Relaxed surfaces of Y23Ir20 (P-3m1)

Miller indices refer to the conventional cell with roughly a = 4.8 Å, c = 45.2 Å. A slab's termination, or an adsorbate's site, needn't be the most stable one. Unless it was free, the lattice is the bulk crystal's, which may come from another functional.

A (11-24) slab (100 Ir and 115 Y atoms), relaxed in r2SCAN with the first 78 atoms held:
215
Lattice="8.3285 0 0 0 46.2095 0 0 0 26.962" pbc="T T F"
Y 0 17.388 11.35
Ir 6.94 6.275 11.443
Y 1.388 29.274 11.421
Y 5.552 41.333 11.529
Y 1.388 7.244 11.649
Ir 2.776 18.374 11.56
Ir 4.164 30.253 11.629
Ir 0 42.289 11.732
Y 5.552 19.278 11.752
Y 6.94 31.21 11.833
Y 2.776 43.267 11.94
Ir 0 20.298 11.969
Ir 1.388 32.178 12.039
Y 6.94 9.132 12.051
Ir 5.552 44.242 12.147
Y 2.776 21.204 12.162
Y 4.164 33.165 12.249
Ir 1.388 10.101 12.257
Ir 6.94 34.107 12.449
Y 0 45.209 12.353
Y 4.164 11.043 12.458
Y 5.552 23.004 12.545
Ir 2.776 46.176 12.559
Ir 6.94 12.03 12.668
Ir 0 23.91 12.738
Y 1.388 35.076 12.655
Y 5.552 0.941 12.766
Y 1.388 12.998 12.874
Ir 0 1.919 12.974
Y 2.776 24.93 12.954
Ir 4.164 13.955 13.077
Ir 5.552 25.834 13.147
Y 6.94 36.964 13.057
Y 2.776 2.875 13.178
Y 6.94 14.934 13.286
Ir 1.388 37.933 13.263
Ir 5.552 3.847 13.385
Y 0 26.82 13.357
Ir 1.388 15.902 13.492
Y 4.164 38.877 13.464
Y 0 4.831 13.594
Ir 2.776 27.805 13.566
Y 4.164 16.887 13.701
Ir 6.94 39.861 13.673
Ir 2.776 5.775 13.795
Y 5.552 28.773 13.772
Ir 6.94 17.874 13.911
Y 1.388 40.833 13.88
Y 5.552 6.743 14.001
Ir 0 29.753 13.981
Y 1.388 18.778 14.103
Ir 4.164 41.789 14.084
Y 2.776 30.709 14.184
Ir 4.164 19.797 14.32
Y 6.94 42.767 14.292
Y 2.776 8.632 14.403
Ir 5.552 31.678 14.39
Y 6.94 20.703 14.513
Ir 1.388 43.741 14.499
Ir 5.552 9.601 14.609
Y 0 32.664 14.6
Y 4.164 44.708 14.705
Y 0 10.543 14.809
Ir 2.776 33.607 14.801
Y 1.388 22.504 14.896
Ir 6.94 45.675 14.91
Ir 2.776 11.53 15.019
Y 5.552 34.575 15.007
Y 1.388 0.441 15.118
Ir 4.164 23.41 15.089
Y 5.552 12.498 15.225
Ir 4.164 1.418 15.326
Y 6.94 24.43 15.306
Ir 0 13.455 15.429
Y 2.776 36.464 15.409
Y 6.94 2.374 15.529
Ir 1.388 25.333 15.498
Ir 5.552 37.433 15.615
Y 6.095 24.696 7.568
Y 0.548 0.103 7.736
Y 4.692 12.215 7.838
Ir 7.351 35.431 7.919
Y 5.772 2.092 8.053
Y 1.575 14.149 8.142
Y 2.997 26.271 8.126
Y 1.62 36.095 8.077
Ir 3.027 1.392 8.151
Ir 7.167 13.418 8.311
Y 7.239 38.111 8.321
Y 2.914 4.037 8.427
Ir 0.37 25.2 8.443
Ir 0.192 2.854 8.46
Y 7.055 16.12 8.491
Y 0.056 28.03 8.545
Ir 4.304 14.918 8.556
Ir 5.669 27.06 8.633
Ir 1.535 38.855 8.836
Y 4.202 39.94 8.783
Ir 5.665 4.885 8.909
Y 0.014 5.693 8.875
Ir 1.517 16.901 8.984
Y 4.208 17.817 8.956
Y 5.563 29.908 8.979
Ir 2.834 28.893 9.058
Ir 6.903 40.823 9.148
Y 1.328 41.866 9.125
Y 5.477 7.709 9.222
Ir 2.798 6.818 9.329
Y 1.343 19.648 9.348
Ir 6.97 18.891 9.378
Y 2.732 31.75 9.416
Ir 0.011 30.754 9.468
Ir 4.066 42.684 9.528
Y 6.836 43.724 9.556
Y 2.782 9.645 9.712
Y 6.927 21.642 9.768
Y 8.243 33.634 9.813
Ir 1.248 44.71 9.832
Y 4.081 45.655 9.809
Ir 4.516 24.472 9.905
Ir 5.45 32.633 9.867
Ir 6.981 0.404 10.021
Ir 5.442 10.563 9.984
Y 8.244 11.593 10.027
Y 1.716 23.562 10.006
Y 5.56 35.568 10.047
Ir 2.793 12.495 10.137
Ir 4.245 21.925 10.12
Ir 2.738 34.614 10.166
Y 1.455 1.477 10.508
Ir 4.235 2.429 10.597
Y 5.583 13.576 10.627
Y 7.071 25.475 10.649
Ir 0.055 14.492 10.718
Ir 1.483 26.431 10.772
Y 2.859 37.462 10.808
Y 6.98 3.329 10.869
Ir 5.596 38.437 10.852
Ir 1.412 4.377 10.998
Y 2.803 15.428 10.972
Y 4.211 27.353 11.031
Ir 5.562 16.455 11.087
Ir 6.955 28.355 11.162
Y 0.028 39.397 11.167
Y 4.183 5.318 11.287
Ir 2.777 40.379 11.285
Y 2.757 14.415 15.607
Y 4.156 26.338 15.671
Ir 1.387 3.338 15.763
Y 8.309 38.406 15.775
Y 4.14 4.302 15.894
Ir 5.526 15.348 15.892
Y 8.271 16.363 16.025
Ir 6.928 27.254 15.966
Ir 2.719 39.359 16.037
Y 1.356 28.285 16.084
Ir 6.898 5.275 16.213
Y 5.495 40.335 16.169
Y 1.293 6.248 16.251
Ir 2.673 17.264 16.278
Ir 4.105 29.22 16.338
Y 5.409 18.232 16.41
Y 6.907 30.135 16.43
Ir 8.274 41.28 16.452
Y 2.848 42.334 16.813
Ir 5.677 43.29 16.793
Ir 1.421 9.09 16.891
Ir 8.244 21.786 16.935
Ir 1.369 31.211 16.921
Y 6.923 8.137 17.014
Y 4.246 32.116 17.033
Y 2.429 20.137 17.063
Ir 7.048 33.147 17.075
Ir 2.908 45.354 17.117
Y 4.247 10.072 17.248
Ir 7.037 11.07 17.189
Ir 7.943 19.246 17.187
Y 0.096 44.281 17.156
Y 5.563 22.065 17.291
Y 1.376 34.059 17.343
Ir 0.057 1.049 17.532
Y 5.613 46.129 17.542
Y 1.426 11.952 17.646
Ir 4.142 12.946 17.578
Y 2.827 24.069 17.701
Ir 5.519 24.825 17.663
Ir 1.343 36.878 17.721
Y 7.029 36.021 17.837
Y 2.811 1.858 17.934
Ir 5.578 2.852 17.894
Ir 1.317 14.808 17.983
Y 6.921 13.798 18.078
Y 8.284 25.895 18.101
Ir 2.648 26.813 18.059
Ir 2.612 4.86 18.214
Y 4.092 37.847 18.171
Ir 6.746 38.852 18.173
Y 8.276 3.771 18.282
Ir 6.8 16.641 18.421
Y 4.085 15.659 18.501
Ir 8.183 28.792 18.501
Ir 3.95 40.436 18.54
Ir 3.765 18.482 18.61
Y 5.43 27.585 18.555
Y 1.173 39.679 18.624
Y 5.235 5.59 18.742
Ir 5.325 30.288 18.746
Y 1.142 17.425 18.937
Y 2.585 29.558 18.917
Y 6.62 41.755 18.914
Ir 0.958 42.337 18.879
Y 2.537 7.611 18.984
Ir 5.137 8.269 19.144
Y 7.795 31.494 19.221
Y 6.362 18.994 19.506

A (11-25) slab (100 Ir and 115 Y atoms), relaxed in r2SCAN with the first 78 atoms held:
215
Lattice="8.3285 0 0 4.1642 46.769 0 0 0 26.8211" pbc="T T F"
Ir 4.164 1.031 11.331
Ir 8.328 29.397 11.413
Y 4.164 38.535 11.355
Ir 2.776 11.144 11.534
Y 6.94 20.332 11.489
Y 6.94 1.975 11.583
Ir 6.94 39.508 11.614
Y 2.776 30.342 11.664
Ir 1.388 2.935 11.838
Y 5.552 12.101 11.788
Ir 5.552 31.299 11.918
Y 9.717 40.468 11.869
Ir 8.328 13.046 12.039
Y 9.717 22.111 11.963
Y 4.164 3.908 12.097
Ir 4.164 41.413 12.121
Ir 4.164 23.006 12.201
Y 8.328 32.273 12.178
Ir 6.94 4.84 12.345
Y 2.776 14.014 12.297
Ir 11.105 33.205 12.425
Y 6.94 42.379 12.377
Y 6.94 24.014 12.469
Y 1.388 5.798 12.599
Ir 5.552 14.971 12.551
Ir 9.717 43.342 12.634
Ir 9.717 24.907 12.706
Y 5.552 34.162 12.68
Y 8.328 15.944 12.81
Y 4.164 44.297 12.888
Y 4.164 25.881 12.965
Y 6.94 7.663 13.096
Ir 2.776 16.919 13.069
Ir 6.94 45.253 13.142
Ir 6.94 26.855 13.224
Y 11.105 36.028 13.176
Y 5.552 17.811 13.307
Ir 1.388 8.621 13.35
Ir 5.552 36.985 13.431
Y 9.717 46.216 13.398
Y 9.717 27.811 13.479
Y 4.164 9.552 13.598
Ir 8.328 18.819 13.575
Ir 8.328 0.413 13.655
Ir 4.164 28.779 13.736
Y 8.328 37.917 13.679
Y 2.776 19.714 13.813
Y 2.776 1.357 13.906
Ir 6.94 10.526 13.857
Ir 11.105 38.89 13.937
Y 6.94 29.724 13.987
Y 1.388 11.483 14.112
Ir 5.552 2.318 14.162
Ir 9.717 30.681 14.242
Y 5.552 39.85 14.193
Y 5.552 21.493 14.286
Y 8.328 3.29 14.42
Ir 4.164 12.428 14.363
Ir 8.328 40.795 14.444
Ir 8.328 22.388 14.524
Y 4.164 31.656 14.501
Y 6.94 13.396 14.62
Ir 2.776 4.223 14.668
Ir 6.94 32.587 14.749
Y 11.105 41.761 14.701
Y 2.776 23.396 14.792
Y 5.552 5.18 14.923
Ir 1.388 14.353 14.875
Ir 5.552 24.289 15.03
Y 9.717 33.544 15.003
Ir 5.552 42.724 14.957
Y 4.164 15.326 15.134
Y 8.328 43.679 15.211
Y 8.328 25.263 15.289
Y 2.776 7.046 15.419
Ir 6.94 16.301 15.393
Y 6.94 35.41 15.5
Ir 11.105 44.635 15.465
Y 3.24 15.326 7.746
Y 7.457 43.742 7.825
Ir 7.351 6.373 7.889
Y 7.521 25.354 7.909
Ir 3.175 34.721 7.97
Y 1.625 7.028 8.078
Y 8.426 17.384 8.237
Y 5.78 35.385 8.155
Y 4.346 45.683 8.237
Ir 5.707 16.645 8.298
Y 4.357 27.279 8.276
Ir 9.94 44.98 8.296
Y 7.226 9.026 8.409
Ir 9.968 26.55 8.368
Ir 2.807 18.001 8.544
Y 11.372 37.38 8.46
Y 2.223 20.73 8.583
Y 5.626 0.861 8.687
Ir 7.08 46.417 8.687
Y 5.429 19.247 8.787
Ir 7.072 28.002 8.753
Y 9.791 29.221 8.751
Ir 1.517 9.728 8.98
Y 4.157 10.86 8.97
Ir 5.667 38.085 9.026
Y 8.314 39.22 9.049
Ir 8.381 1.6 9.226
Y 2.74 2.579 9.202
Ir 7.989 21.074 9.279
Ir 4.207 29.947 9.298
Y 6.903 30.949 9.282
Ir 6.856 11.682 9.395
Ir 11.006 40.044 9.445
Y 1.274 12.672 9.469
Y 5.441 41.053 9.536
Y 5.535 22.776 9.604
Ir 5.439 3.531 9.701
Y 8.253 4.481 9.684
Ir 4.017 13.66 9.773
Y 6.833 14.599 9.819
Ir 9.595 31.876 9.78
Y 4.083 32.843 9.769
Ir 8.174 42.006 9.837
Y 11.006 42.972 9.873
Y 5.568 6.416 10.026
Ir 1.418 15.565 10.046
Ir 8.251 23.539 9.972
Y 2.706 24.666 10.024
Ir 2.742 5.438 10.085
Y 9.724 34.779 10.105
Ir 5.578 43.897 10.134
Ir 5.588 25.521 10.205
Ir 6.898 33.799 10.167
Y 4.185 16.606 10.616
Y 8.381 26.592 10.738
Y 8.377 44.963 10.659
Ir 7.016 17.552 10.765
Ir 11.155 45.875 10.8
Y 2.854 8.254 10.879
Ir 5.58 9.241 10.947
Ir 3.825 20.728 10.923
Ir 2.824 27.494 10.877
Y 9.791 18.506 11.012
Y 7.007 36.625 10.954
Ir 9.737 37.604 11.015
Y 1.413 0.041 11.108
Y 5.573 28.417 11.183
Y 8.337 10.153 11.34
Y 9.729 17.233 15.639
Ir 2.796 26.181 15.574
Ir 5.507 7.973 15.698
Y 5.55 45.597 15.696
Y 5.559 27.186 15.78
Ir 9.673 36.33 15.78
Y 8.286 8.914 15.854
Y 4.126 37.284 15.937
Ir 8.312 46.549 15.992
Y 6.938 0.68 16.131
Y 6.879 19.255 16.061
Ir 8.312 28.141 16.075
Ir 2.732 9.908 16.19
Y 2.777 29.035 16.21
Ir 6.895 38.28 16.275
Y 5.616 10.932 16.606
Ir 8.432 11.839 16.619
Ir 1.403 1.739 16.66
Ir 4.398 21.8 16.669
Ir 5.567 30.098 16.741
Y 9.795 39.281 16.69
Ir 4.286 40.217 16.707
Y 4.25 2.626 16.816
Ir 3.799 19.143 16.762
Ir 7.066 3.6 16.921
Y 9.93 20.972 16.931
Y 8.411 30.988 16.892
Y 2.843 12.813 17.028
Ir 5.618 13.914 17.045
Ir 2.901 31.952 17
Y 7.046 41.199 17.122
Ir 9.865 42.199 17.13
Y 1.381 4.558 17.227
Ir 9.879 23.81 17.222
Y 7.159 22.785 17.251
Y 5.545 32.923 17.307
Y 8.292 14.651 17.541
Ir 2.72 15.655 17.552
Y 4.224 43.04 17.604
Ir 6.948 44.11 17.609
Y 4.272 24.626 17.697
Ir 6.975 25.678 17.688
Y 6.963 6.363 17.818
Ir 1.27 7.395 17.77
Y 5.366 16.632 17.897
Ir 7.992 17.547 17.883
Y 11.121 34.719 17.893
Ir 5.428 35.758 17.852
Y 9.708 44.836 18.115
Ir 4.115 46.017 18.123
Y 9.725 26.453 18.211
Ir 4.128 27.605 18.198
Y 3.997 8.293 18.254
Ir 6.754 8.985 18.257
Y 8.156 36.654 18.339
Ir 10.917 37.325 18.349
Ir 5.387 0.777 18.468
Ir 7.849 20.071 18.488
Ir 9.556 29.155 18.545
Y 6.826 46.762 18.572
Y 1.099 10.247 18.66
Ir 3.767 10.87 18.744
Y 6.835 28.339 18.662
Y 5.26 38.629 18.741
Y 5.189 20.36 18.834
Ir 7.939 39.231 18.82
Y 2.139 17.951 18.855
Y 7.875 1.871 19.001
Y 3.724 30.222 19.085

A (01-11) slab (60 Ir and 69 Y atoms), relaxed in r2SCAN with the first 50 atoms held:
129
Lattice="4.8084 0 0 -2.4042 45.3891 0 0 0 28.4122" pbc="T T F"
Y 2.404 6.319 11.856
Y 2.404 35.837 11.925
Ir 2.404 3.354 12.13
Ir 0 19.216 12.062
Ir 2.404 32.887 12.196
Y 0 16.223 12.338
Y 2.404 0.382 12.403
Y 2.404 29.93 12.469
Ir 0 13.266 12.61
Ir 2.404 26.937 12.745
Ir 0 42.799 12.677
Y 0 10.316 12.882
Y 2.404 24.057 13.01
Y 0 39.834 12.95
Ir 0 7.407 13.15
Y 0 4.455 13.422
Y 2.404 20.263 13.36
Y 0 34.019 13.486
Ir 2.404 17.336 13.629
Ir 0 1.494 13.695
Ir 0 31.055 13.759
Y 2.404 14.379 13.902
Y 0 28.069 14.034
Y 2.404 43.922 13.968
Ir 2.404 11.43 14.173
Ir 2.404 40.964 14.24
Ir 0 25.107 14.307
Y 2.404 8.521 14.441
Y 2.404 38.014 14.512
Ir 0 21.429 14.646
Ir 2.404 5.572 14.713
Ir 2.404 35.105 14.78
Y 0 18.466 14.919
Y 2.404 2.614 14.986
Y 2.404 32.156 15.052
Ir 0 15.481 15.194
Ir 2.404 29.199 15.324
Ir 0 45.041 15.258
Y 0 12.517 15.467
Y 0 42.081 15.531
Y 2.404 26.272 15.594
Ir 0 39.128 15.803
Y 2.404 22.479 15.943
Y 0 6.701 16.003
Y 0 36.219 16.071
Ir 2.404 19.598 16.209
Ir 0 3.736 16.276
Ir 0 33.269 16.343
Y 2.404 16.605 16.484
Y 0 0.764 16.55
Y 0 6.01 7.821
Y 2.404 21.655 7.984
Ir 0 3.24 8.223
Y 2.404 15.824 8.194
Ir 2.404 18.901 8.153
Y 0 0.171 8.267
Y 2.404 9.967 8.613
Ir 2.404 12.879 8.742
Y 0 24.465 8.683
Y 2.404 39.949 8.7
Ir 2.404 42.716 8.795
Ir 0 27.13 8.928
Ir 2.404 7.039 9.089
Y 0 19.527 9.141
Y 2.404 3.977 9.209
Y 2.404 33.686 9.438
Ir 0 16.678 9.499
Ir 2.404 1.014 9.6
Y 0 13.836 9.687
Y 0 43.496 9.747
Y 2.404 27.772 9.827
Ir 2.404 30.944 9.843
Ir 0 10.941 9.999
Ir 0 40.476 10.121
Ir 2.404 23.5 10.173
Y 0 8.165 10.321
Y 0 37.613 10.291
Ir 0 5.232 10.559
Ir 2.404 20.871 10.581
Ir 0 34.687 10.73
Y 2.404 17.948 10.804
Y 0 31.677 10.845
Y 0 2.257 10.856
Ir 2.404 15.037 10.999
Ir 2.404 44.71 11.085
Y 2.404 12.094 11.348
Ir 0 28.787 11.254
Y 2.404 41.75 11.437
Y 0 22.104 11.507
Y 0 25.932 11.502
Ir 2.404 38.753 11.476
Y 0 30.354 16.625
Ir 2.404 13.618 16.767
Ir 2.404 43.153 16.847
Y 2.404 10.654 17.009
Ir 0 27.335 16.969
Y 2.404 40.183 17.099
Ir 2.404 7.869 17.335
Y 0 24.365 17.324
Y 2.404 4.914 17.628
Y 0 20.778 17.567
Y 2.404 34.411 17.596
Ir 0 17.931 17.743
Ir 2.404 2.023 17.806
Ir 2.404 31.455 17.942
Y 0 14.873 18.109
Y 2.404 28.531 18.144
Ir 0 11.797 18.23
Y 0 44.4 18.196
Ir 0 41.456 18.322
Ir 2.404 22.933 18.44
Ir 2.404 25.572 18.384
Ir 0 5.842 18.571
Y 0 8.843 18.708
Y 0 38.475 18.744
Ir 0 35.571 18.906
Y 0 2.896 19.1
Ir 2.404 15.62 19.11
Y 2.404 18.53 19.09
Ir 2.404 45.199 19.146
Y 0 32.66 19.262
Ir 0 29.665 19.416
Y 2.404 12.818 19.491
Y 2.404 42.351 19.635
Y 0 26.76 19.695
Ir 2.404 39.303 19.737
Ir 2.404 33.546 20.206
Y 2.404 36.521 20.263
Y 2.404 30.676 20.669
